Relaxed structures: Fm-3m CaS(100) on Pm-3m Ca3SnO(110)

6 cells of CaS(100) on 3 of Ca3SnO(110), with [011] along [1-11]; the film is strained by +3.6% and −2.3% in the plane and −0.1% along its normal. The learned potential PET-MAD placed the film on the substrate, for up to three pairs of terminations. DFT then relaxed up to 6 Å on each side of the interface, with the rest of the substrate held and the rest of the film rigid, and the same atoms of each slab alone.

The interface (105 Ca, 21 O, 42 S and 21 Sn atoms), relaxed in r2SCAN+rVV10:
189
Lattice="4.8088 6.8006 0 -9.6175 6.8006 0 0 0 56" pbc="T T F"
Ca -7.22 5.445 6.76
Ca -2.411 5.445 6.76
Ca 2.397 5.445 6.76
Ca -0.003 3.309 8.07
O -2.411 3.603 8.114
O 2.398 3.603 8.114
Ca -4.812 10.11 8.07
Ca -0.003 10.11 8.07
O -2.411 10.403 8.114
Sn -4.813 6.731 8.166
Sn -0.004 6.731 8.166
Sn -4.813 13.532 8.166
Ca -7.214 8.42 9.602
Ca -2.405 8.42 9.602
Ca 2.404 8.42 9.602
Ca -2.405 5.021 9.944
Ca 2.404 5.021 9.944
Ca -2.405 11.822 9.944
Ca -0.001 0.031 11.507
Sn -0.003 3.364 11.524
O -7.216 6.799 11.537
Ca -4.81 6.832 11.507
O -2.407 6.799 11.537
Ca -0.001 6.832 11.507
O 2.401 6.799 11.537
Sn -4.811 10.164 11.524
Sn -0.003 10.164 11.524
Ca -2.404 1.7 13.196
Ca -7.213 5.1 13.196
Ca -2.404 5.101 13.196
Ca 2.404 5.1 13.196
Ca -7.213 8.501 13.196
Ca -2.404 8.501 13.196
Sn 0 0 14.896
Ca -4.809 3.4 14.896
O -2.404 3.4 14.896
Ca 0 3.4 14.896
O 2.404 3.4 14.896
Sn -4.809 6.801 14.896
Sn 0 6.801 14.896
Ca -4.809 10.201 14.896
O -2.404 10.201 14.896
Ca -2.404 1.7 16.596
Ca -7.213 5.1 16.596
Ca -2.404 5.101 16.596
Ca 2.404 5.1 16.596
Ca -7.213 8.501 16.596
Ca -2.404 8.501 16.596
Ca 0 0 18.296
Sn -4.809 3.4 18.296
Sn 0 3.4 18.296
O -7.213 6.801 18.296
Ca -4.809 6.801 18.296
O -2.404 6.801 18.296
Ca 0 6.801 18.296
O 2.404 6.801 18.296
Sn -4.809 10.201 18.296
Ca -2.404 1.7 19.996
Ca -7.213 5.101 19.996
Ca -2.404 5.101 19.996
Ca 2.404 5.1 19.996
Ca -7.213 8.501 19.996
Ca -2.404 8.501 19.996
Sn 0 0 21.697
Ca -4.809 3.4 21.697
O -2.404 3.4 21.697
Ca 0 3.4 21.697
O 2.404 3.4 21.697
Sn -4.809 6.801 21.697
Sn 0 6.801 21.697
Ca -4.809 10.201 21.697
O -2.404 10.201 21.697
Ca -2.404 1.7 23.397
Ca -7.213 5.1 23.397
Ca -2.404 5.101 23.397
Ca 2.404 5.1 23.397
Ca -7.213 8.501 23.397
Ca -2.404 8.501 23.397
Ca -0.007 0.033 25.091
Sn -0.007 3.378 25.099
O -7.214 6.801 25.056
Ca -4.809 6.825 25.09
O -2.412 6.789 25.076
Ca -0.007 6.848 25.1
O 2.4 6.807 25.065
Sn -4.823 10.172 25.09
Sn 0.003 10.164 25.09
Ca 2.359 5.047 26.636
Ca -2.368 11.804 26.619
Ca -2.419 4.987 26.66
Ca -7.259 8.474 26.929
Ca -2.385 1.702 26.996
Ca -2.422 8.439 26.968
Sn 0.035 0.056 28.401
Sn -4.889 6.758 28.442
Sn -0.019 6.797 28.434
Ca -4.882 10.108 28.446
O -2.463 10.34 28.402
O 2.422 3.68 28.459
O -2.423 3.591 28.561
Ca -0.031 10.026 28.736
Ca 0.071 3.37 28.758
Ca -7.36 5.34 29.691
Ca -2.468 5.556 29.687
Ca 2.431 5.66 29.717
S 0.497 3.69 31.956
Ca -8.784 7.634 32.045
Ca 0.076 6.61 32.134
S -0.287 9.459 32.092
Ca -3.132 8.718 32.162
S -3.471 11.553 32.237
Ca -2.31 2.968 32.267
S 2.858 6.938 32.264
S -5.947 8.205 32.31
Ca -5.386 5.464 32.372
S -2.643 5.884 32.363
Ca -6.28 10.901 32.472
S -2.306 3.076 35.034
Ca 0.475 3.657 35.014
S 0.099 6.497 35.027
S -8.746 7.633 35
S -3.105 8.765 35.022
Ca -0.316 9.326 35.022
S -5.496 5.357 35.106
Ca -2.678 5.939 35.118
Ca 2.895 7.046 35.077
Ca -5.932 8.172 35.087
S -6.325 11.015 35.128
Ca -3.489 11.607 35.072
Ca -2.309 3.09 37.891
S 0.496 3.657 37.891
Ca -5.515 5.357 37.891
S -2.71 5.924 37.891
Ca 0.095 6.491 37.891
S 2.9 7.057 37.891
Ca -8.721 7.624 37.891
S -5.916 8.191 37.891
Ca -3.111 8.758 37.891
S -0.306 9.324 37.891
Ca -6.317 11.024 37.891
S -3.512 11.591 37.891
S -2.309 3.09 40.731
Ca 0.496 3.657 40.731
S -5.515 5.357 40.731
Ca -2.71 5.924 40.731
S 0.095 6.491 40.731
Ca 2.9 7.057 40.731
S -8.721 7.624 40.731
Ca -5.916 8.191 40.731
S -3.111 8.758 40.731
Ca -0.306 9.324 40.731
S -6.317 11.024 40.731
Ca -3.512 11.591 40.731
Ca -2.309 3.09 43.572
S 0.496 3.657 43.572
Ca -5.515 5.357 43.572
S -2.71 5.924 43.572
Ca 0.095 6.491 43.572
S 2.9 7.057 43.572
Ca -8.721 7.624 43.572
S -5.916 8.191 43.572
Ca -3.111 8.758 43.572
S -0.306 9.324 43.572
Ca -6.317 11.024 43.572
S -3.512 11.591 43.572
S -2.31 3.091 46.386
Ca 0.497 3.658 46.421
S -5.516 5.358 46.386
Ca -2.709 5.925 46.421
S 0.094 6.491 46.386
Ca 2.902 7.058 46.421
S -8.722 7.625 46.386
Ca -5.914 8.192 46.421
S -3.112 8.758 46.386
Ca -0.304 9.325 46.421
S -6.317 11.025 46.386
Ca -3.51 11.592 46.421
Ca -2.308 3.09 49.169
Ca -5.514 5.357 49.169
Ca 0.096 6.49 49.169
Ca -8.72 7.624 49.169
Ca -3.11 8.757 49.169
Ca -6.315 11.024 49.169
S 0.496 3.658 49.252
S -2.709 5.925 49.252
S 2.901 7.058 49.252
S -5.915 8.192 49.252
S -0.305 9.325 49.252
S -3.511 11.592 49.252

The strained slab of Fm-3m CaS(100) alone (42 Ca and 42 S atoms), relaxed in r2SCAN+rVV10:
84
Lattice="4.8088 6.8006 0 -9.6175 6.8006 0 0 0 30.24" pbc="T T F"
S 0.471 3.672 6.599
S -2.735 5.939 6.599
S 2.875 7.073 6.599
S -5.941 8.206 6.599
S -0.331 9.34 6.599
S -3.537 11.607 6.599
Ca -2.332 3.103 6.686
Ca -5.541 5.371 6.684
Ca 0.071 6.507 6.684
Ca -8.745 7.64 6.684
Ca -3.137 8.772 6.686
Ca -6.342 11.039 6.685
Ca 0.471 3.672 9.431
Ca -2.735 5.939 9.431
Ca 2.875 7.072 9.431
Ca -5.941 8.206 9.431
Ca -0.33 9.339 9.431
Ca -3.536 11.606 9.43
S -2.335 3.107 9.464
S -5.54 5.373 9.463
S 0.07 6.507 9.464
S -8.746 7.64 9.464
S -3.136 8.773 9.464
S -6.342 11.04 9.464
Ca -2.334 3.106 12.28
S 0.471 3.672 12.28
Ca -5.54 5.372 12.28
S -2.735 5.939 12.28
Ca 0.07 6.506 12.28
S 2.876 7.073 12.28
Ca -8.746 7.639 12.28
S -5.94 8.206 12.28
Ca -3.135 8.773 12.28
S -0.33 9.34 12.28
Ca -6.341 11.04 12.28
S -3.536 11.606 12.28
S -2.334 3.106 15.12
Ca 0.471 3.672 15.12
S -5.54 5.372 15.12
Ca -2.735 5.939 15.12
S 0.07 6.506 15.12
Ca 2.876 7.073 15.12
S -8.746 7.639 15.12
Ca -5.94 8.206 15.12
S -3.135 8.773 15.12
Ca -0.33 9.34 15.12
S -6.341 11.04 15.12
Ca -3.536 11.606 15.12
Ca -2.334 3.106 17.961
S 0.471 3.672 17.961
Ca -5.54 5.372 17.961
S -2.735 5.939 17.961
Ca 0.07 6.506 17.961
S 2.876 7.073 17.961
Ca -8.746 7.639 17.961
S -5.94 8.206 17.961
Ca -3.135 8.773 17.961
S -0.33 9.34 17.961
Ca -6.341 11.04 17.961
S -3.536 11.606 17.961
S -2.335 3.106 20.775
Ca 0.473 3.673 20.81
S -5.54 5.373 20.775
Ca -2.733 5.94 20.81
S 0.07 6.507 20.775
Ca 2.877 7.074 20.81
S -8.746 7.64 20.775
Ca -5.939 8.207 20.81
S -3.136 8.774 20.775
Ca -0.329 9.341 20.81
S -6.342 11.04 20.775
Ca -3.534 11.607 20.81
Ca -2.333 3.105 23.558
S 0.472 3.673 23.642
Ca -5.538 5.372 23.558
S -2.734 5.94 23.642
Ca 0.072 6.506 23.558
S 2.876 7.073 23.642
Ca -8.744 7.639 23.558
S -5.94 8.207 23.642
Ca -3.134 8.773 23.558
S -0.33 9.34 23.642
Ca -6.34 11.039 23.558
S -3.535 11.607 23.642
